Relaxed structures: P63/mmc V2AlC(0001) on Pm-3n Mo3Si(100)

10 cells of V2AlC(0001) on 3 of Mo3Si(100), with [1-100] along [010]; the film is strained by +1.8% and −2.1% in the plane and +0.1% along its normal. The learned potential PET-MAD placed the film on the substrate, for up to three pairs of terminations. DFT then relaxed up to 6 Å on each side of the interface, with the rest of the substrate held and the rest of the film rigid, and the same atoms of each slab alone.

The interface (20 Al, 20 C, 45 Mo, 15 Si and 40 V atoms), relaxed in r2SCAN+rVV10:
140
Lattice="4.8845 0 0 0 14.6533 0 0 0 38.4" pbc="T T F"
Mo 4.884 2.435 7.261
Mo 4.884 7.32 7.261
Mo 4.884 12.204 7.261
Si 0.001 0 8.273
Si 0.001 4.885 8.273
Si 0.001 9.769 8.273
Mo 2.445 1.223 8.44
Mo 2.444 3.66 8.436
Mo 2.445 6.107 8.44
Mo 2.444 8.544 8.436
Mo 2.445 10.991 8.44
Mo 2.444 13.429 8.436
Mo 0.002 2.442 9.578
Mo 0.002 7.326 9.578
Mo 0.002 12.211 9.578
Mo 1.216 0 10.81
Mo 3.668 -0.001 10.81
Si 2.444 2.445 10.814
Mo 1.216 4.885 10.81
Mo 3.668 4.884 10.81
Si 2.444 7.33 10.814
Mo 1.216 9.769 10.81
Mo 3.668 9.768 10.81
Si 2.444 12.214 10.814
Mo 0.001 2.44 12.047
Mo 0.001 7.325 12.047
Mo 0.001 12.209 12.047
Si 0 0 13.244
Mo 2.442 1.221 13.244
Mo 2.442 3.663 13.244
Si 0 4.884 13.244
Mo 2.442 6.106 13.244
Mo 2.442 8.548 13.244
Si 0 9.769 13.244
Mo 2.442 10.99 13.244
Mo 2.442 13.432 13.244
Mo 4.883 2.444 14.525
Mo 0.019 12.208 14.527
Mo 4.861 7.329 14.55
Mo 1.258 0.004 15.622
Si 2.441 2.444 15.628
Mo 1.165 4.89 15.646
Mo 3.617 4.888 15.643
Si 2.408 7.324 15.627
Mo 1.208 9.757 15.643
Mo 3.662 9.761 15.642
Si 2.471 12.198 15.606
Mo 3.706 14.65 15.627
Mo 4.875 2.433 17.084
Mo 0.094 12.218 17.108
Mo 4.767 7.323 17.224
Mo 2.54 1.19 17.949
Mo 2.283 6.084 17.947
Mo 2.591 13.44 17.889
Si 0.136 0.005 18.047
Mo 2.323 3.648 17.963
Mo 2.39 8.56 17.959
Mo 2.456 11.001 17.95
Si 4.734 4.835 18.077
Si 4.87 9.809 18.056
V 1.242 1.727 20.104
V 3.719 3.164 20.101
V 3.727 6.11 20.104
V 1.262 7.545 20.12
V 3.705 9.022 20.149
V 3.7 11.931 20.11
V 1.246 13.43 20.074
V 3.685 0.226 20.185
V 1.29 4.649 20.19
V 1.266 10.433 20.164
C 0.464 11.935 21.229
C 0.461 0.243 21.268
C 2.891 1.708 21.26
C 0.474 3.176 21.264
C 2.942 4.63 21.266
C 0.475 6.099 21.279
C 2.909 7.551 21.267
C 0.473 8.994 21.289
C 2.911 10.486 21.284
C 2.888 13.402 21.25
V 2.089 0.228 22.388
V 4.546 1.7 22.385
V 2.109 3.16 22.387
V 4.551 4.628 22.402
V 2.119 6.096 22.395
V 4.552 7.55 22.405
V 2.112 9.011 22.404
V 4.549 10.487 22.391
V 2.09 11.954 22.374
V 4.546 13.408 22.357
Al 3.764 0.228 24.539
Al 1.322 1.694 24.539
Al 3.764 3.159 24.539
Al 1.322 4.624 24.539
Al 3.764 6.09 24.539
Al 1.322 7.555 24.539
Al 3.764 9.02 24.539
Al 1.322 10.486 24.539
Al 3.764 11.951 24.539
Al 1.322 13.416 24.539
V 2.12 0.229 26.689
V 4.563 1.695 26.689
V 2.12 3.16 26.689
V 4.563 4.625 26.689
V 2.12 6.091 26.689
V 4.563 7.556 26.689
V 2.12 9.021 26.689
V 4.563 10.487 26.689
V 2.12 11.952 26.689
V 4.563 13.417 26.689
C 0.486 0.23 27.824
C 2.929 1.695 27.824
C 0.486 3.16 27.824
C 2.929 4.626 27.824
C 0.486 6.091 27.824
C 2.929 7.556 27.824
C 0.486 9.022 27.824
C 2.929 10.487 27.824
C 0.486 11.953 27.824
C 2.929 13.418 27.824
V 3.739 0.229 28.948
V 1.297 1.694 28.948
V 3.739 3.159 28.948
V 1.297 4.625 28.948
V 3.739 6.09 28.948
V 1.297 7.555 28.948
V 3.739 9.021 28.948
V 1.297 10.486 28.948
V 3.739 11.951 28.948
V 1.297 13.417 28.948
Al 2.105 0.234 31.153
Al 4.547 1.699 31.153
Al 2.105 3.164 31.153
Al 4.547 4.63 31.153
Al 2.105 6.095 31.153
Al 4.547 7.56 31.153
Al 2.105 9.026 31.153
Al 4.547 10.491 31.153
Al 2.105 11.956 31.153
Al 4.547 13.422 31.153

The strained slab of P63/mmc V2AlC(0001) alone (20 Al, 20 C and 40 V atoms), relaxed in r2SCAN+rVV10:
80
Lattice="4.8845 0 0 0 14.6533 0 0 0 24" pbc="T T F"
V 3.668 0.22 6.504
V 1.226 1.685 6.504
V 3.668 3.151 6.504
V 1.226 4.616 6.504
V 3.668 6.082 6.504
V 1.226 7.547 6.504
V 3.668 9.012 6.504
V 1.226 10.477 6.504
V 3.668 11.943 6.504
V 1.226 13.408 6.504
C 0.428 0.22 7.55
C 2.87 1.686 7.55
C 0.428 3.151 7.55
C 2.87 4.616 7.55
C 0.428 6.082 7.55
C 2.87 7.547 7.55
C 0.428 9.012 7.55
C 2.87 10.478 7.55
C 0.428 11.943 7.55
C 2.87 13.408 7.55
V 2.066 0.22 8.705
V 4.508 1.686 8.705
V 2.066 3.151 8.705
V 4.508 4.617 8.705
V 2.066 6.082 8.705
V 4.508 7.547 8.705
V 2.066 9.012 8.705
V 4.508 10.478 8.705
V 2.066 11.943 8.705
V 4.508 13.409 8.705
Al 3.717 0.22 10.873
Al 1.275 1.686 10.873
Al 3.717 3.151 10.873
Al 1.275 4.616 10.873
Al 3.717 6.082 10.873
Al 1.275 7.547 10.873
Al 3.717 9.012 10.873
Al 1.275 10.478 10.873
Al 3.717 11.943 10.873
Al 1.275 13.408 10.873
V 2.073 0.221 13.023
V 4.515 1.687 13.023
V 2.073 3.152 13.023
V 4.515 4.617 13.023
V 2.073 6.083 13.023
V 4.515 7.548 13.023
V 2.073 9.013 13.023
V 4.515 10.479 13.023
V 2.073 11.944 13.023
V 4.515 13.409 13.023
C 0.439 0.222 14.158
C 2.881 1.687 14.158
C 0.439 3.152 14.158
C 2.881 4.618 14.158
C 0.439 6.083 14.158
C 2.881 7.548 14.158
C 0.439 9.014 14.158
C 2.881 10.479 14.158
C 0.439 11.945 14.158
C 2.881 13.41 14.158
V 3.692 0.221 15.281
V 1.25 1.686 15.281
V 3.692 3.151 15.281
V 1.25 4.617 15.281
V 3.692 6.082 15.281
V 1.25 7.547 15.281
V 3.692 9.013 15.281
V 1.25 10.478 15.281
V 3.692 11.943 15.281
V 1.25 13.409 15.281
Al 2.057 0.226 17.487
Al 4.5 1.691 17.487
Al 2.057 3.156 17.487
Al 4.5 4.622 17.487
Al 2.057 6.087 17.487
Al 4.5 7.553 17.487
Al 2.057 9.018 17.487
Al 4.5 10.483 17.487
Al 2.057 11.948 17.487
Al 4.5 13.414 17.487

The interface (20 Al, 20 C, 45 Mo, 15 Si and 40 V atoms), relaxed in r2SCAN+rVV10:
140
Lattice="4.8845 0 0 0 14.6533 0 0 0 38.4" pbc="T T F"
Si 2.441 2.441 7.49
Si 2.441 7.326 7.49
Si 2.441 12.21 7.49
Mo 3.618 0 7.608
Mo 1.268 4.878 7.605
Mo 3.618 4.885 7.608
Mo 1.268 9.763 7.605
Mo 3.618 9.769 7.608
Mo 1.268 14.647 7.605
Mo 0 2.441 8.425
Mo 0 7.326 8.425
Mo 0 12.21 8.425
Si 0.002 0.002 9.853
Mo 2.443 1.226 9.864
Mo 2.443 3.661 9.863
Si 0.002 4.886 9.853
Mo 2.443 6.11 9.864
Mo 2.443 8.545 9.863
Si 0.002 9.771 9.853
Mo 2.443 10.995 9.864
Mo 2.443 13.43 9.863
Mo 0 2.442 10.993
Mo 0 7.326 10.993
Mo 0 12.211 10.993
Mo 1.221 0 12.243
Mo 3.663 0 12.243
Si 2.442 2.442 12.243
Mo 1.221 4.884 12.243
Mo 3.663 4.884 12.243
Si 2.442 7.327 12.243
Mo 1.221 9.769 12.243
Mo 3.663 9.769 12.243
Si 2.442 12.211 12.243
Mo 0.001 2.442 13.424
Mo 0.003 7.336 13.427
Mo 0.003 12.201 13.427
Mo 2.44 1.212 14.666
Mo 2.44 3.672 14.666
Si 4.882 4.886 14.7
Mo 2.446 6.111 14.683
Mo 2.449 8.548 14.711
Si 0.006 9.768 14.735
Mo 2.449 10.989 14.711
Mo 2.446 13.426 14.683
Si 4.882 14.651 14.7
Mo 4.874 2.441 15.827
Mo 0.01 7.315 15.829
Mo 0.01 12.221 15.829
Mo 1.244 0.019 17.137
Mo 3.653 0.03 17.148
Si 2.397 2.441 17.062
Mo 1.244 4.864 17.137
Mo 3.653 4.853 17.149
Si 2.468 7.301 17.241
Mo 1.246 9.768 17.212
Mo 3.666 9.768 17.237
Si 2.468 12.236 17.241
Mo 4.819 2.441 18.24
Mo 0.029 7.271 18.162
Mo 0.029 12.267 18.162
V 2.437 2.438 19.646
V 0.106 0.61 19.791
V 0.107 4.268 19.791
V 2.506 5.579 19.761
V 2.484 8.346 19.789
V 2.484 11.186 19.789
V 2.506 13.953 19.761
V 0.018 9.766 19.912
V 0.043 6.917 20.267
V 0.043 12.614 20.268
C 4.192 2.439 20.598
C 1.736 0.916 20.847
C 1.736 3.961 20.847
C 1.67 9.766 21.007
C 4.089 5.414 21.137
C 1.739 6.893 21.13
C 4.082 8.377 21.149
C 4.082 11.154 21.15
C 1.739 12.638 21.13
C 4.089 14.117 21.137
V 0.869 2.439 21.934
V 3.345 1.042 22.001
V 3.346 3.835 22.001
V 0.935 5.321 22.171
V 0.903 8.358 22.23
V 3.277 9.765 22.206
V 0.903 11.173 22.23
V 0.935 14.21 22.172
V 3.305 6.857 22.257
V 3.305 12.674 22.258
Al 0.102 0.973 24.323
Al 2.544 2.439 24.323
Al 0.102 3.904 24.323
Al 2.544 5.369 24.323
Al 0.102 6.835 24.323
Al 2.544 8.3 24.323
Al 0.102 9.765 24.323
Al 2.544 11.231 24.323
Al 0.102 12.696 24.323
Al 2.544 14.161 24.323
V 3.343 0.974 26.472
V 0.9 2.439 26.472
V 3.343 3.905 26.472
V 0.9 5.37 26.472
V 3.343 6.836 26.472
V 0.9 8.301 26.472
V 3.343 9.766 26.472
V 0.9 11.232 26.472
V 3.343 12.697 26.472
V 0.9 14.162 26.472
C 1.709 0.975 27.607
C 4.151 2.44 27.607
C 1.709 3.905 27.607
C 4.151 5.371 27.607
C 1.709 6.836 27.607
C 4.151 8.301 27.607
C 1.709 9.767 27.607
C 4.151 11.232 27.607
C 1.709 12.697 27.607
C 4.151 14.163 27.607
V 0.077 0.974 28.731
V 2.519 2.439 28.731
V 0.077 3.904 28.731
V 2.519 5.37 28.731
V 0.077 6.835 28.731
V 2.519 8.3 28.731
V 0.077 9.766 28.731
V 2.519 11.231 28.731
V 0.077 12.696 28.731
V 2.519 14.162 28.731
Al 3.327 0.979 30.936
Al 0.885 2.444 30.936
Al 3.327 3.909 30.936
Al 0.885 5.375 30.936
Al 3.327 6.84 30.936
Al 0.885 8.305 30.936
Al 3.327 9.771 30.936
Al 0.885 11.236 30.936
Al 3.327 12.701 30.936
Al 0.885 14.167 30.936
